Relaxed structures from a DFT study of an adlayer of C2H5 on Pt(111)

They can include metastable forms and reference structures, such as a clean host or a free molecule. Learned potentials proposed many of the starting structures, and made any amorphous part.

A slab (C18H45Pt76), relaxed in rev-vdW-DF2 with the first 38 atoms held:
139
Lattice="12.1874 0 0 -6.0937 10.5546 0 0 0 25" pbc="T T F"
Pt 0 0 6
Pt 4.811 0.555 6
Pt 9.622 1.111 6
Pt 2.245 1.667 6
Pt 7.056 2.222 6
Pt -0.321 2.777 6
Pt 4.49 3.333 6
Pt 9.301 3.889 6
Pt 1.924 4.444 6
Pt 6.735 5 6
Pt -0.641 5.555 6
Pt 4.169 6.111 6
Pt -3.207 6.666 6
Pt 1.604 7.222 6
Pt 6.414 7.777 6
Pt -0.962 8.333 6
Pt 3.849 8.888 6
Pt -3.528 9.444 6
Pt 1.283 9.999 6
Pt 3.207 0.37 8.283
Pt 8.018 0.926 8.283
Pt 0.641 1.481 8.283
Pt 5.452 2.037 8.283
Pt 10.263 2.592 8.283
Pt 2.886 3.148 8.283
Pt 7.697 3.703 8.283
Pt 0.321 4.259 8.283
Pt 5.132 4.814 8.283
Pt -2.245 5.37 8.283
Pt 2.566 5.925 8.283
Pt 7.377 6.481 8.283
Pt 0 7.036 8.283
Pt 4.811 7.592 8.283
Pt -2.566 8.147 8.283
Pt 2.245 8.703 8.283
Pt -5.132 9.258 8.283
Pt -0.321 9.814 8.283
Pt 4.49 10.369 8.283
Pt 6.396 0.725 10.536
Pt 3.85 1.802 10.525
Pt 1.279 2.96 10.533
Pt 6.106 3.533 10.511
Pt -1.317 4.06 10.528
Pt 3.497 4.634 10.524
Pt 0.969 5.711 10.527
Pt 5.808 6.287 10.549
Pt -1.605 6.879 10.545
Pt 3.245 7.446 10.525
Pt -4.156 7.986 10.54
Pt 0.625 8.508 10.522
Pt 1.575 0.159 10.585
Pt 11.202 1.249 10.645
Pt 8.705 2.388 10.582
Pt 8.324 5.154 10.6
Pt 5.458 9.111 10.648
Pt 2.922 10.181 10.604
Pt -1.908 9.629 10.662
Pt 7.054 2.225 12.711
Pt 4.478 3.326 12.7
Pt -0.639 5.528 12.749
Pt 1.64 7.186 12.73
Pt 1.281 9.954 12.741
Pt 2.244 1.651 12.756
Pt -0.331 2.769 12.755
Pt 4.176 6.091 12.764
Pt -3.211 6.65 12.777
Pt 6.421 7.769 12.793
Pt 9.33 3.894 13.033
Pt 1.948 4.425 13.018
Pt -3.52 9.422 12.955
Pt 4.826 0.567 13.084
Pt 6.713 4.985 13.065
Pt -0.92 8.271 13.052
Pt 3.862 8.826 13.075
Pt 0.009 0.048 13.241
Pt 9.559 1.071 13.168
H 0.633 7.356 14.893
H 7.832 1.726 14.991
H 5.085 2.283 15.007
H 5.216 4.208 14.986
C -0.245 8.004 15.029
C -3.421 9.337 15.018
H 2.001 10.538 15.004
C 8.618 0.953 15.057
C 4.684 1.264 15.069
H 1.039 1.563 15.091
C 9.398 4.206 15.093
C 1.749 4.476 15.096
C 6.269 4.493 15.059
C 4.103 8.478 15.115
C 0.184 0.874 15.201
H 3.597 1.35 15.228
H -0.729 1.475 15.189
H 6.846 3.575 15.241
H 8.93 5.189 15.223
H 4.884 7.707 15.157
H -2.358 9.232 15.217
H 1.111 3.614 15.328
H -0.781 4.954 15.322
H 1.166 5.389 15.278
H -3.887 7.252 15.271
H 0.137 8.997 15.293
H -3.731 10.332 15.337
H 6.899 8.317 15.445
H 4.541 9.425 15.434
H 8.729 3.452 15.521
H -0.923 3.226 15.642
H 3.667 5.29 15.734
H 2.494 7.132 15.692
C -4.214 8.229 15.653
C -1.437 4.187 15.75
H -1.866 6.724 15.774
H 3.529 3.517 15.902
C 2.981 4.465 15.969
C 2.943 8.084 15.998
H 2.149 8.841 16.036
H 6.412 0.408 16.107
H 5.873 6.389 16.076
C -1.112 7.427 16.139
C 5.337 0.571 16.248
C 6.428 5.453 16.217
C 9.317 1.056 16.398
H 7.471 5.701 16.446
H 9.913 1.966 16.527
H -1.227 10.171 16.509
C 0.3 0.184 16.56
H 9.95 0.192 16.616
H -1.633 8.197 16.722
H 5.818 9.811 16.673
H -1.539 4.398 16.834
H -0.465 6.876 16.845
H -4.078 8.223 16.753
H -4.761 10.518 16.848
H 2.668 4.59 17.025
H 3.318 7.953 17.032
H 5.226 1.23 17.131
H 6.01 4.962 17.118
H 8.532 1.079 17.179
H -0.093 0.892 17.312

A slab (C18H45Pt76), relaxed in rev-vdW-DF2 with the first 38 atoms held:
139
Lattice="12.1874 0 0 -6.0937 10.5546 0 0 0 25" pbc="T T F"
Pt 0 0 6
Pt 4.811 0.555 6
Pt 9.622 1.111 6
Pt 2.245 1.667 6
Pt 7.056 2.222 6
Pt -0.321 2.777 6
Pt 4.49 3.333 6
Pt 9.301 3.889 6
Pt 1.924 4.444 6
Pt 6.735 5 6
Pt -0.641 5.555 6
Pt 4.169 6.111 6
Pt -3.207 6.666 6
Pt 1.604 7.222 6
Pt 6.414 7.777 6
Pt -0.962 8.333 6
Pt 3.849 8.888 6
Pt -3.528 9.444 6
Pt 1.283 9.999 6
Pt 3.207 0.37 8.283
Pt 8.018 0.926 8.283
Pt 0.641 1.481 8.283
Pt 5.452 2.037 8.283
Pt 10.263 2.592 8.283
Pt 2.886 3.148 8.283
Pt 7.697 3.703 8.283
Pt 0.321 4.259 8.283
Pt 5.132 4.814 8.283
Pt -2.245 5.37 8.283
Pt 2.566 5.925 8.283
Pt 7.377 6.481 8.283
Pt 0 7.036 8.283
Pt 4.811 7.592 8.283
Pt -2.566 8.147 8.283
Pt 2.245 8.703 8.283
Pt -5.132 9.258 8.283
Pt -0.321 9.814 8.283
Pt 4.49 10.369 8.283
Pt 1.558 0.174 10.544
Pt 6.408 0.735 10.541
Pt 3.859 1.82 10.513
Pt 1.282 2.976 10.528
Pt 6.117 3.547 10.517
Pt -1.313 4.072 10.53
Pt 3.515 4.639 10.526
Pt 0.982 5.716 10.538
Pt -1.603 6.879 10.542
Pt 3.236 7.44 10.536
Pt -4.189 7.97 10.546
Pt 0.629 8.499 10.536
Pt 11.192 1.252 10.62
Pt 8.7 2.389 10.579
Pt 8.32 5.16 10.611
Pt 5.819 6.316 10.595
Pt -1.895 9.634 10.595
Pt 2.926 10.17 10.599
Pt 5.455 9.072 10.691
Pt 2.256 1.67 12.745
Pt 7.068 2.222 12.735
Pt 4.499 3.326 12.709
Pt 4.198 6.095 12.745
Pt 1.279 9.948 12.743
Pt -0.306 2.783 12.75
Pt -0.616 5.546 12.764
Pt -3.177 6.663 12.775
Pt 1.611 7.188 12.776
Pt -3.481 9.458 12.775
Pt 4.832 0.594 13.03
Pt 9.356 3.889 12.991
Pt 1.974 4.431 13.03
Pt 6.495 7.787 13.046
Pt -0.936 8.292 13.049
Pt 0.036 0.054 13.068
Pt 9.584 1.044 13.121
Pt 6.752 4.943 13.099
Pt 3.842 8.803 13.101
H 8.101 0.007 14.98
C 8.697 0.931 15.038
C 4.474 1.04 15.05
H 7.97 1.753 14.964
H 3.915 1.987 15.018
H 5.462 3.683 14.966
C 5.98 4.651 15.044
H 5.191 5.415 15.041
C -0.005 0.577 15.085
H -0.589 1.502 15.097
C 9.422 4.12 15.053
C 1.741 4.405 15.107
C 6.747 7.848 15.12
C 3.752 8.274 15.126
C -0.795 8.504 15.121
H 8.93 5.081 15.224
H 4.314 7.334 15.16
H 0.122 9.091 15.224
H 3.761 0.262 15.34
H 1.167 3.488 15.283
H -0.775 4.877 15.313
H 1.079 5.26 15.269
H -3.486 6.928 15.311
H 1.79 7.381 15.266
H -3.463 8.689 15.324
H 1.908 1.535 15.444
H 8.767 3.332 15.426
H 6.256 8.768 15.432
H -1.639 9.152 15.365
H 6.166 7.002 15.494
H 5.459 10.356 15.529
H -0.898 3.146 15.616
H 4.348 9.044 15.626
C -1.424 4.101 15.727
C -4.037 7.814 15.657
C 2.441 8.066 15.834
C 1.261 0.764 15.882
H 6.259 1.995 15.858
H 0.081 6.667 15.918
H 3.609 3.657 15.982
H 3.458 5.431 15.974
H -1.688 6.723 16.008
H 1.887 8.994 16.017
H -4.25 10.396 15.983
C 5.587 1.155 16.066
C 2.901 4.491 16.07
C -0.779 7.327 16.063
H 6.193 0.245 16.159
C 9.374 0.987 16.395
C 6.711 4.694 16.376
H 10.044 1.843 16.534
H 7.364 5.564 16.513
H 9.925 0.074 16.65
H 7.3 3.791 16.58
H -1.54 4.302 16.811
H 2.629 7.6 16.821
H -4.044 7.808 16.766
H 0.992 1.098 16.904
H 8.569 1.086 17.15
H 5.129 1.341 17.058
H 2.49 4.46 17.098
H -0.71 7.719 17.099
H 5.935 4.749 17.163

A slab (C18H45Pt76), relaxed in rev-vdW-DF2 with the first 38 atoms held:
139
Lattice="12.1874 0 0 -6.0937 10.5546 0 0 0 25" pbc="T T F"
Pt 0 0 6
Pt 4.811 0.555 6
Pt 9.622 1.111 6
Pt 2.245 1.667 6
Pt 7.056 2.222 6
Pt -0.321 2.777 6
Pt 4.49 3.333 6
Pt 9.301 3.889 6
Pt 1.924 4.444 6
Pt 6.735 5 6
Pt -0.641 5.555 6
Pt 4.169 6.111 6
Pt -3.207 6.666 6
Pt 1.604 7.222 6
Pt 6.414 7.777 6
Pt -0.962 8.333 6
Pt 3.849 8.888 6
Pt -3.528 9.444 6
Pt 1.283 9.999 6
Pt 3.207 0.37 8.283
Pt 8.018 0.926 8.283
Pt 0.641 1.481 8.283
Pt 5.452 2.037 8.283
Pt 10.263 2.592 8.283
Pt 2.886 3.148 8.283
Pt 7.697 3.703 8.283
Pt 0.321 4.259 8.283
Pt 5.132 4.814 8.283
Pt -2.245 5.37 8.283
Pt 2.566 5.925 8.283
Pt 7.377 6.481 8.283
Pt 0 7.036 8.283
Pt 4.811 7.592 8.283
Pt -2.566 8.147 8.283
Pt 2.245 8.703 8.283
Pt -5.132 9.258 8.283
Pt -0.321 9.814 8.283
Pt 4.49 10.369 8.283
Pt 1.553 0.17 10.537
Pt 6.398 0.723 10.541
Pt 3.857 1.82 10.511
Pt 1.273 2.978 10.521
Pt 6.115 3.536 10.515
Pt -1.315 4.068 10.531
Pt 3.515 4.641 10.527
Pt 0.983 5.721 10.537
Pt -1.596 6.875 10.538
Pt 3.247 7.44 10.545
Pt -4.183 7.962 10.532
Pt 0.635 8.502 10.538
Pt 11.193 1.239 10.637
Pt 8.709 2.382 10.58
Pt 8.324 5.147 10.608
Pt 5.818 6.304 10.595
Pt -1.897 9.629 10.594
Pt 2.924 10.172 10.608
Pt 5.457 9.085 10.702
Pt 2.252 1.666 12.714
Pt 7.08 2.187 12.712
Pt -0.323 2.761 12.746
Pt 4.491 3.322 12.715
Pt -0.617 5.537 12.762
Pt 4.198 6.086 12.772
Pt -3.17 6.645 12.763
Pt 1.617 7.194 12.776
Pt -3.489 9.45 12.763
Pt 1.281 9.959 12.756
Pt 9.346 3.879 13.019
Pt 1.959 4.428 13.004
Pt 6.494 7.769 12.974
Pt -0.934 8.286 13.038
Pt 4.801 0.595 13.059
Pt 6.721 4.944 13.093
Pt 3.843 8.815 13.105
Pt 0.049 0.032 13.194
Pt 9.6 1.048 13.18
H 1.222 1.574 14.93
H 5.322 3.793 14.945
H 3.733 1.938 15.038
H 7.011 3.312 15.026
C 6.346 4.184 15.033
C 6.743 7.773 15.031
C 0.419 0.839 15.117
C 8.751 0.91 15.103
C 4.285 0.985 15.064
H 7.986 1.698 15.092
C 9.465 4.118 15.086
C 1.836 4.456 15.088
C 3.782 8.329 15.139
C -0.789 8.486 15.111
H 2.102 10.517 15.056
H -0.718 4.876 15.23
H -3.477 6.891 15.221
H 4.375 7.41 15.177
H 0.133 9.067 15.21
H 3.545 0.204 15.291
H -0.511 1.395 15.268
H 8.983 5.083 15.268
H 1.166 5.303 15.265
H 6.178 6.895 15.337
H 1.851 7.374 15.312
H -3.491 8.651 15.303
H 6.213 8.669 15.338
H 1.304 3.536 15.36
H -1.63 9.138 15.353
H -0.829 3.146 15.541
H 8.832 3.339 15.516
H 3.728 5.432 15.547
C -4.053 7.753 15.591
H 4.361 9.137 15.6
C -1.344 4.102 15.685
C 3.087 4.62 15.918
H 0.089 6.656 15.919
C 2.487 8.08 15.869
H 6.034 1.901 15.99
H 3.687 3.702 15.965
H -1.681 6.703 15.994
C 5.36 1.05 16.131
C -0.776 7.312 16.055
H 1.903 8.986 16.067
H 5.968 0.14 16.197
H -4.345 10.149 16.344
C 0.779 0.102 16.393
C 9.527 0.974 16.404
C 6.483 4.89 16.371
H 10.255 0.165 16.52
H 7.444 5.398 16.515
H 10.044 1.926 16.567
H 5.673 5.601 16.578
H -4.077 7.7 16.698
H 6.119 9.934 16.737
H -1.393 4.307 16.775
H 2.71 7.618 16.851
H 2.798 4.871 16.958
H 4.867 1.181 17.115
H -0.718 7.707 17.09
H 0.858 0.869 17.188
H 8.796 0.863 17.229
H 6.418 4.11 17.154

A slab (C18H45Pt76), relaxed in rev-vdW-DF2 with the first 38 atoms held:
139
Lattice="12.1874 0 0 -6.0937 10.5546 0 0 0 25" pbc="T T F"
Pt 0 0 6
Pt 4.811 0.555 6
Pt 9.622 1.111 6
Pt 2.245 1.667 6
Pt 7.056 2.222 6
Pt -0.321 2.777 6
Pt 4.49 3.333 6
Pt 9.301 3.889 6
Pt 1.924 4.444 6
Pt 6.735 5 6
Pt -0.641 5.555 6
Pt 4.169 6.111 6
Pt -3.207 6.666 6
Pt 1.604 7.222 6
Pt 6.414 7.777 6
Pt -0.962 8.333 6
Pt 3.849 8.888 6
Pt -3.528 9.444 6
Pt 1.283 9.999 6
Pt 3.207 0.37 8.283
Pt 8.018 0.926 8.283
Pt 0.641 1.481 8.283
Pt 5.452 2.037 8.283
Pt 10.263 2.592 8.283
Pt 2.886 3.148 8.283
Pt 7.697 3.703 8.283
Pt 0.321 4.259 8.283
Pt 5.132 4.814 8.283
Pt -2.245 5.37 8.283
Pt 2.566 5.925 8.283
Pt 7.377 6.481 8.283
Pt 0 7.036 8.283
Pt 4.811 7.592 8.283
Pt -2.566 8.147 8.283
Pt 2.245 8.703 8.283
Pt -5.132 9.258 8.283
Pt -0.321 9.814 8.283
Pt 4.49 10.369 8.283
Pt 1.597 0.197 10.543
Pt 6.401 0.748 10.523
Pt 1.296 2.969 10.545
Pt 6.087 3.539 10.529
Pt -1.291 4.064 10.544
Pt 5.797 6.314 10.539
Pt -1.61 6.855 10.533
Pt 3.204 7.404 10.521
Pt 0.657 8.471 10.513
Pt 2.909 10.197 10.52
Pt 11.204 1.262 10.602
Pt 3.9 1.874 10.648
Pt 8.7 2.41 10.582
Pt 3.524 4.588 10.587
Pt 8.389 5.183 10.59
Pt 1.011 5.729 10.597
Pt -4.154 7.936 10.606
Pt 5.514 9.064 10.586
Pt -1.915 9.678 10.552
Pt 7.077 2.228 12.731
Pt 4.155 6.111 12.725
Pt 1.266 9.956 12.691
Pt 2.293 1.652 12.801
Pt -0.313 2.764 12.769
Pt 6.831 4.995 12.752
Pt -0.602 5.534 12.758
Pt -0.934 8.343 12.761
Pt 3.89 8.859 12.752
Pt -3.502 9.446 12.793
Pt 0.029 0.016 12.973
Pt 1.915 4.394 13.045
Pt -3.124 6.702 13.029
Pt 1.609 7.224 13.036
Pt 6.414 7.725 13.047
Pt 4.839 0.561 13.12
Pt 9.587 0.991 13.094
Pt 4.55 3.354 13.121
Pt 9.33 3.825 13.055
H 6.04 4.662 14.823
H 4.357 5.174 14.917
H 2.034 10.254 14.864
C -0.013 0.294 15.027
C 8.743 0.604 15.019
C 5.006 4.285 14.966
H -1.59 6.198 15.035
C -2.565 6.705 15.044
C 5.415 0.54 15.134
H 8.042 1.439 15.067
C 9.487 3.648 15.13
C 1.891 4.112 15.113
C 2.008 7.516 15.062
C 6.482 7.586 15.131
H 2.572 8.455 15.113
H -0.665 1.155 15.191
H 6.088 1.407 15.182
H -0.058 10.193 15.228
H 9.993 2.691 15.275
H 2.533 3.237 15.256
H 2.712 6.713 15.302
H 7.044 6.671 15.349
H -1.766 8.693 15.258
H 1.793 1.425 15.37
H 0.026 3.034 15.389
H -2 4.431 15.419
H 7.112 8.446 15.369
H 5.568 9.956 15.387
H 2.407 4.985 15.528
H -3.303 6.054 15.517
H -4.082 10.238 15.478
H 7.447 3.041 15.617
H 4.503 8.377 15.603
C 1.311 0.494 15.701
H -0.096 4.774 15.685
C 0.562 3.905 15.792
C -2.428 7.999 15.79
H 0.214 8.421 15.884
C 8.233 3.717 15.97
H 7.788 4.721 16.008
H 0.237 6.653 16.007
H 4.694 6.664 15.979
C 0.862 7.553 16.042
C 5.217 7.626 15.958
H -3.389 8.491 15.96
H 3.718 1.451 16.152
C 4.408 0.612 16.258
C 9.426 0.456 16.368
C 4.926 3.7 16.362
H -2.272 10.256 16.372
H 5.585 2.842 16.521
H 3.897 10.079 16.482
H 10.084 1.292 16.646
H 3.909 3.425 16.665
H 1.183 0.551 16.802
H -1.983 7.803 16.786
H 0.72 3.732 16.876
H 8.474 3.431 17.013
H 5.478 7.879 17.005
H 8.615 0.431 17.122
H 5.262 4.491 17.061
H 1.272 7.629 17.069
H 4.961 0.759 17.206

A slab (C20H50Pt76), relaxed in rev-vdW-DF2 with the first 38 atoms held:
146
Lattice="12.1874 0 0 -6.0937 10.5546 0 0 0 25" pbc="T T F"
Pt 0 0 6
Pt 4.811 0.555 6
Pt 9.622 1.111 6
Pt 2.245 1.667 6
Pt 7.056 2.222 6
Pt -0.321 2.777 6
Pt 4.49 3.333 6
Pt 9.301 3.889 6
Pt 1.924 4.444 6
Pt 6.735 5 6
Pt -0.641 5.555 6
Pt 4.169 6.111 6
Pt -3.207 6.666 6
Pt 1.604 7.222 6
Pt 6.414 7.777 6
Pt -0.962 8.333 6
Pt 3.849 8.888 6
Pt -3.528 9.444 6
Pt 1.283 9.999 6
Pt 3.207 0.37 8.283
Pt 8.018 0.926 8.283
Pt 0.641 1.481 8.283
Pt 5.452 2.037 8.283
Pt 10.263 2.592 8.283
Pt 2.886 3.148 8.283
Pt 7.697 3.703 8.283
Pt 0.321 4.259 8.283
Pt 5.132 4.814 8.283
Pt -2.245 5.37 8.283
Pt 2.566 5.925 8.283
Pt 7.377 6.481 8.283
Pt 0 7.036 8.283
Pt 4.811 7.592 8.283
Pt -2.566 8.147 8.283
Pt 2.245 8.703 8.283
Pt -5.132 9.258 8.283
Pt -0.321 9.814 8.283
Pt 4.49 10.369 8.283
Pt 1.651 0.201 10.509
Pt 11.193 1.285 10.5
Pt 1.334 2.938 10.525
Pt 8.335 5.153 10.529
Pt 0.951 5.721 10.519
Pt 3.193 7.389 10.521
Pt -4.169 7.96 10.525
Pt 5.471 9.042 10.508
Pt 6.392 0.708 10.643
Pt 8.673 2.394 10.618
Pt 6.087 3.481 10.552
Pt -1.32 4.089 10.563
Pt 3.582 4.635 10.567
Pt 5.752 6.31 10.6
Pt -1.563 6.857 10.582
Pt 0.607 8.544 10.61
Pt -1.882 9.638 10.623
Pt 2.84 10.222 10.564
Pt 3.873 1.822 10.666
Pt -0.302 2.757 12.686
Pt 1.98 4.452 12.746
Pt -3.221 6.644 12.717
Pt 1.565 7.223 12.746
Pt 3.864 8.939 12.684
Pt -6.064 10.545 12.677
Pt 7.069 2.177 12.803
Pt 6.719 5.023 12.774
Pt -3.502 9.467 12.769
Pt 4.511 3.367 12.946
Pt -0.567 5.474 12.948
Pt 2.224 1.687 13.047
Pt 6.441 7.827 13.006
Pt 9.677 1.142 13.087
Pt 9.236 3.924 13.052
Pt 4.164 6.192 13.081
Pt -1.044 8.331 13.117
Pt 1.296 9.914 13.08
Pt 4.795 0.608 13.264
H -2.346 6.844 14.775
H 0.893 0.547 14.924
H -0.376 3.813 14.944
H 2.61 7.106 14.927
H 4.157 7.943 14.947
H 11.144 0.112 14.958
C 10.553 1.036 15.039
C 1.776 1.188 15.034
H -0.923 1.869 14.968
C 4.371 3.549 14.995
C -0.332 4.909 14.953
C 3.695 6.95 15.014
C -1.656 7.674 15.021
H 2.981 9.566 14.999
C 8.996 3.753 15.13
H 3.648 4.351 15.145
H -4.322 7.515 15.122
C 6.784 7.663 15.063
C 1.922 9.826 15.084
H 8.239 2.962 15.189
H 7.959 0.337 15.308
H 2.621 0.533 15.259
C 5.325 0.568 15.327
H 6.254 1.146 15.285
H 3.907 2.609 15.271
H 6.142 4.715 15.341
H 1.799 4.932 15.288
H 6.301 6.703 15.266
H -0.504 10.07 15.349
H 9.953 3.327 15.436
H -1.248 5.277 15.411
H -0.755 7.202 15.417
H 6.368 2.988 15.621
C 5.655 3.812 15.728
C 0.881 5.351 15.725
H 7.861 5.557 15.663
H -3.029 9.249 15.667
H 0.993 6.438 15.764
H 0.436 8.409 15.911
H -5.239 9.617 16.025
H 0.57 2.694 16.055
C 8.624 4.888 16.064
C -2.315 8.525 16.08
C 6.364 8.693 16.089
H 5.298 8.956 16.052
C 1.523 2.165 16.162
C 1.297 9.008 16.212
H 2.312 2.912 16.301
C 9.904 1.057 16.425
H -2.705 5.505 16.361
C 3.999 6.375 16.388
H 8.984 1.65 16.509
C 4.624 0.911 16.638
H 3.412 5.484 16.643
H 5.056 6.151 16.559
H 2.032 8.316 16.644
H -1.588 9.056 16.699
H 9.688 0.048 16.802
H 3.624 0.489 16.775
H 5.473 3.962 16.81
H 0.806 4.987 16.769
H -2.882 7.862 16.761
H 4.58 1.976 16.875
H 8.217 4.452 16.997
H 0.963 9.671 17.027
H 10.631 1.512 17.124
H 1.461 1.586 17.104
H 3.728 7.152 17.128
H 6.546 8.267 17.096
H 5.253 0.455 17.429

A slab (C20H50Pt76), relaxed in rev-vdW-DF2 with the first 38 atoms held:
146
Lattice="12.1874 0 0 -6.0937 10.5546 0 0 0 25" pbc="T T F"
Pt 0 0 6
Pt 4.811 0.555 6
Pt 9.622 1.111 6
Pt 2.245 1.667 6
Pt 7.056 2.222 6
Pt -0.321 2.777 6
Pt 4.49 3.333 6
Pt 9.301 3.889 6
Pt 1.924 4.444 6
Pt 6.735 5 6
Pt -0.641 5.555 6
Pt 4.169 6.111 6
Pt -3.207 6.666 6
Pt 1.604 7.222 6
Pt 6.414 7.777 6
Pt -0.962 8.333 6
Pt 3.849 8.888 6
Pt -3.528 9.444 6
Pt 1.283 9.999 6
Pt 3.207 0.37 8.283
Pt 8.018 0.926 8.283
Pt 0.641 1.481 8.283
Pt 5.452 2.037 8.283
Pt 10.263 2.592 8.283
Pt 2.886 3.148 8.283
Pt 7.697 3.703 8.283
Pt 0.321 4.259 8.283
Pt 5.132 4.814 8.283
Pt -2.245 5.37 8.283
Pt 2.566 5.925 8.283
Pt 7.377 6.481 8.283
Pt 0 7.036 8.283
Pt 4.811 7.592 8.283
Pt -2.566 8.147 8.283
Pt 2.245 8.703 8.283
Pt -5.132 9.258 8.283
Pt -0.321 9.814 8.283
Pt 4.49 10.369 8.283
Pt 1.646 0.197 10.508
Pt 11.197 1.301 10.511
Pt 1.32 2.934 10.521
Pt 6.096 3.482 10.55
Pt 8.343 5.163 10.531
Pt 0.945 5.725 10.517
Pt 3.2 7.395 10.51
Pt -4.168 7.957 10.533
Pt 5.472 9.044 10.506
Pt 8.684 2.409 10.618
Pt -1.308 4.119 10.591
Pt 3.58 4.63 10.554
Pt 5.754 6.307 10.596
Pt -1.56 6.859 10.599
Pt 0.61 8.562 10.587
Pt -1.887 9.644 10.615
Pt 2.841 10.236 10.569
Pt 6.398 0.714 10.656
Pt 3.875 1.823 10.653
Pt -0.312 2.798 12.72
Pt 1.988 4.44 12.716
Pt -3.21 6.665 12.745
Pt 1.56 7.25 12.698
Pt 3.866 8.948 12.681
Pt -6.068 10.546 12.677
Pt 7.085 2.192 12.811
Pt 6.736 5.024 12.768
Pt -3.507 9.46 12.776
Pt 4.519 3.365 12.93
Pt 2.217 1.673 13.006
Pt 9.272 3.945 13.038
Pt 4.149 6.182 13.047
Pt 6.43 7.816 13.008
Pt 9.673 1.143 13.086
Pt -0.555 5.478 13.103
Pt -1.034 8.354 13.059
Pt 1.303 9.92 13.131
Pt 4.801 0.624 13.254
H 2.554 7.178 14.807
H 11.176 0.158 14.948
H 0.947 0.539 14.939
H -0.926 1.92 14.925
H 1.199 4.649 14.874
H -1.749 6.79 14.934
C 10.57 1.071 15.023
C 1.784 1.243 15.007
C 4.359 3.536 14.976
C 0.39 5.392 15.013
H 0.877 6.373 15.045
C 3.611 6.92 14.967
C -1.434 7.831 15.047
H 4.156 7.871 14.969
H 2.993 9.554 15.032
C 9.073 3.792 15.101
H 3.614 4.319 15.117
H 7.755 7.379 15.15
C 6.689 7.608 15.072
C 1.93 9.797 15.146
H 8.344 2.979 15.211
C 5.325 0.589 15.325
H 2.665 0.669 15.296
H 6.256 1.163 15.283
H 3.919 2.586 15.258
H 6.066 4.775 15.339
H 6.129 6.691 15.278
H -0.512 10.091 15.341
H 7.957 0.303 15.401
H 10.054 3.41 15.391
H -3.099 9.222 15.408
H -0.429 7.819 15.469
H 6.393 3.056 15.562
C 5.637 3.836 15.706
H 7.733 5.406 15.677
H 0.513 2.828 15.757
C 1.439 2.308 16.02
C 8.687 4.965 15.963
H -2.751 5.758 15.952
C -2.409 8.558 15.953
H 5.266 8.992 16.022
H -5.24 9.572 16
H 1.39 7.894 16.145
C 6.318 8.678 16.076
H 2.223 3.061 16.168
C 3.735 6.289 16.343
C 1.398 8.977 16.311
C 9.943 1.105 16.418
H -0.865 4.224 16.416
C -0.266 5.14 16.36
H 9.012 1.68 16.507
H 3.043 5.452 16.511
H -3.029 7.83 16.501
C 4.634 0.938 16.644
H 4.749 5.964 16.599
H -0.887 5.979 16.696
H -1.889 9.153 16.708
H 0.407 9.278 16.669
H 9.758 0.099 16.814
H 3.617 0.557 16.78
H 5.467 3.945 16.794
H 4.631 2.002 16.892
H 1.271 1.82 17
H 8.593 4.62 17.013
H 10.672 1.586 17.097
H 0.547 5.03 17.103
H 3.464 7.072 17.076
H 6.469 8.262 17.092
H 2.09 9.146 17.159
H 5.246 0.45 17.429
